Relaxed surfaces of Mn5O8 (C2/m)

Miller indices refer to the conventional cell with roughly a = 10.3 Å, b = 5.7 Å, c = 4.9 Å, beta = 109.4°. A slab's termination, or an adsorbate's site, needn't be the most stable one. Unless it was free, the lattice is the bulk crystal's, which may come from another functional.

A (100) slab with H2O added as an adsorbate (H2Mn10O17), relaxed in r2SCAN+U with the first 8 atoms held:
29
Lattice="4.8761 0 0 0 5.7313 0 0 0 23.4533" pbc="T T F"
Mn 3.165 5.724 6.395
O 0.161 5.724 6.908
O 2.293 1.588 6.996
O 4.764 2.862 7.048
O 2.293 4.13 6.995
Mn 0.744 1.4 8.006
Mn 3.179 2.86 8.04
Mn 0.745 4.319 8.005
O 1.512 2.859 9.036
O 1.417 5.726 9.031
O 4.065 1.551 9.091
O 4.062 4.175 9.088
Mn 3.146 0.005 10.181
Mn 0 2.873 10.769
O 3.973 4.45 11.838
O 1.637 0.027 11.911
O 3.959 1.321 11.864
O 1.758 2.867 11.889
Mn 4.863 0.018 12.905
Mn 2.407 1.486 12.946
Mn 2.412 4.272 12.914
O 0.872 4.45 13.907
O 3.268 5.723 13.926
O 0.843 1.317 13.965
O 3.016 2.881 14
Mn 4.865 2.897 14.724
H 3.657 4.961 15.464
O 4.107 4.417 16.166
H 4.87 4.955 16.408

A (100) slab with H2O added as an adsorbate (H2Mn10O17), relaxed in r2SCAN+U with the first 8 atoms held:
29
Lattice="4.8761 0 0 0 5.7313 0 0 0 23.4533" pbc="T T F"
Mn 3.165 5.724 6.395
O 0.161 5.724 6.908
O 2.293 1.588 6.996
O 4.764 2.862 7.048
O 2.293 4.13 6.995
Mn 0.744 1.4 8.006
Mn 3.179 2.86 8.04
Mn 0.745 4.319 8.005
O 1.513 2.859 9.036
O 1.417 5.726 9.031
O 4.065 1.55 9.093
O 4.063 4.174 9.088
Mn 3.146 5.729 10.182
Mn 0.005 2.855 10.77
O 3.976 4.427 11.839
O 1.641 0.002 11.911
O 3.963 1.299 11.865
O 1.76 2.843 11.892
Mn 2.411 1.461 12.949
Mn 2.417 4.249 12.916
Mn 4.866 5.725 12.906
O 0.875 4.426 13.91
O 3.272 5.702 13.926
O 0.848 1.288 13.968
O 3.019 2.857 14.006
Mn 4.87 2.868 14.721
H 3.682 4.929 15.505
O 4.167 4.396 16.185
H 0.075 4.935 16.346

A (100) slab with NH3 added as an adsorbate (H3Mn10NO16), relaxed in r2SCAN+U with the first 8 atoms held:
30
Lattice="4.8761 0 0 0 5.7313 0 0 0 23.4533" pbc="T T F"
Mn 3.165 5.724 6.395
O 0.161 5.724 6.908
O 2.293 1.588 6.996
O 4.764 2.862 7.048
O 2.293 4.13 6.995
Mn 0.744 1.4 8.006
Mn 3.179 2.86 8.04
Mn 0.745 4.319 8.005
O 1.513 2.859 9.036
O 1.416 5.726 9.031
O 4.065 1.551 9.092
O 4.063 4.174 9.089
Mn 3.144 0.001 10.181
Mn 0.003 2.866 10.77
O 3.971 4.436 11.844
O 1.636 0.01 11.912
O 3.961 1.309 11.861
O 1.757 2.859 11.893
Mn 4.86 0.004 12.908
Mn 2.41 1.472 12.943
Mn 2.412 4.263 12.922
O 0.866 4.439 13.919
O 3.267 5.721 13.921
O 0.85 1.298 13.964
O 3.016 2.867 14.008
Mn 4.875 2.869 14.714
H 3.722 4.895 15.61
N 4.169 4.265 16.295
H 0.009 4.809 16.762
H 3.47 3.993 16.974

A (100) slab with NH3 added as an adsorbate (H3Mn10NO16), relaxed in r2SCAN+U with the first 8 atoms held:
30
Lattice="4.8761 0 0 0 5.7313 0 0 0 23.4533" pbc="T T F"
Mn 3.165 5.724 6.395
O 0.161 5.724 6.908
O 2.293 1.588 6.996
O 4.764 2.862 7.048
O 2.293 4.13 6.995
Mn 0.744 1.4 8.006
Mn 3.179 2.86 8.04
Mn 0.745 4.319 8.005
O 1.513 2.859 9.037
O 1.417 5.726 9.031
O 4.064 1.55 9.092
O 4.063 4.174 9.089
Mn 3.146 5.728 10.182
Mn 0.008 2.855 10.769
O 3.975 4.422 11.843
O 3.967 1.296 11.861
O 1.76 2.844 11.895
O 1.642 5.727 11.911
Mn 2.415 1.457 12.944
Mn 2.417 4.249 12.922
Mn 4.865 5.72 12.906
O 0.871 4.424 13.916
O 3.272 5.706 13.92
O 0.855 1.28 13.965
O 3.02 2.852 14.011
Mn 0.005 2.851 14.713
H 3.736 4.876 15.642
N 4.254 4.276 16.301
H 0.151 4.836 16.641
H 3.645 4.053 17.079
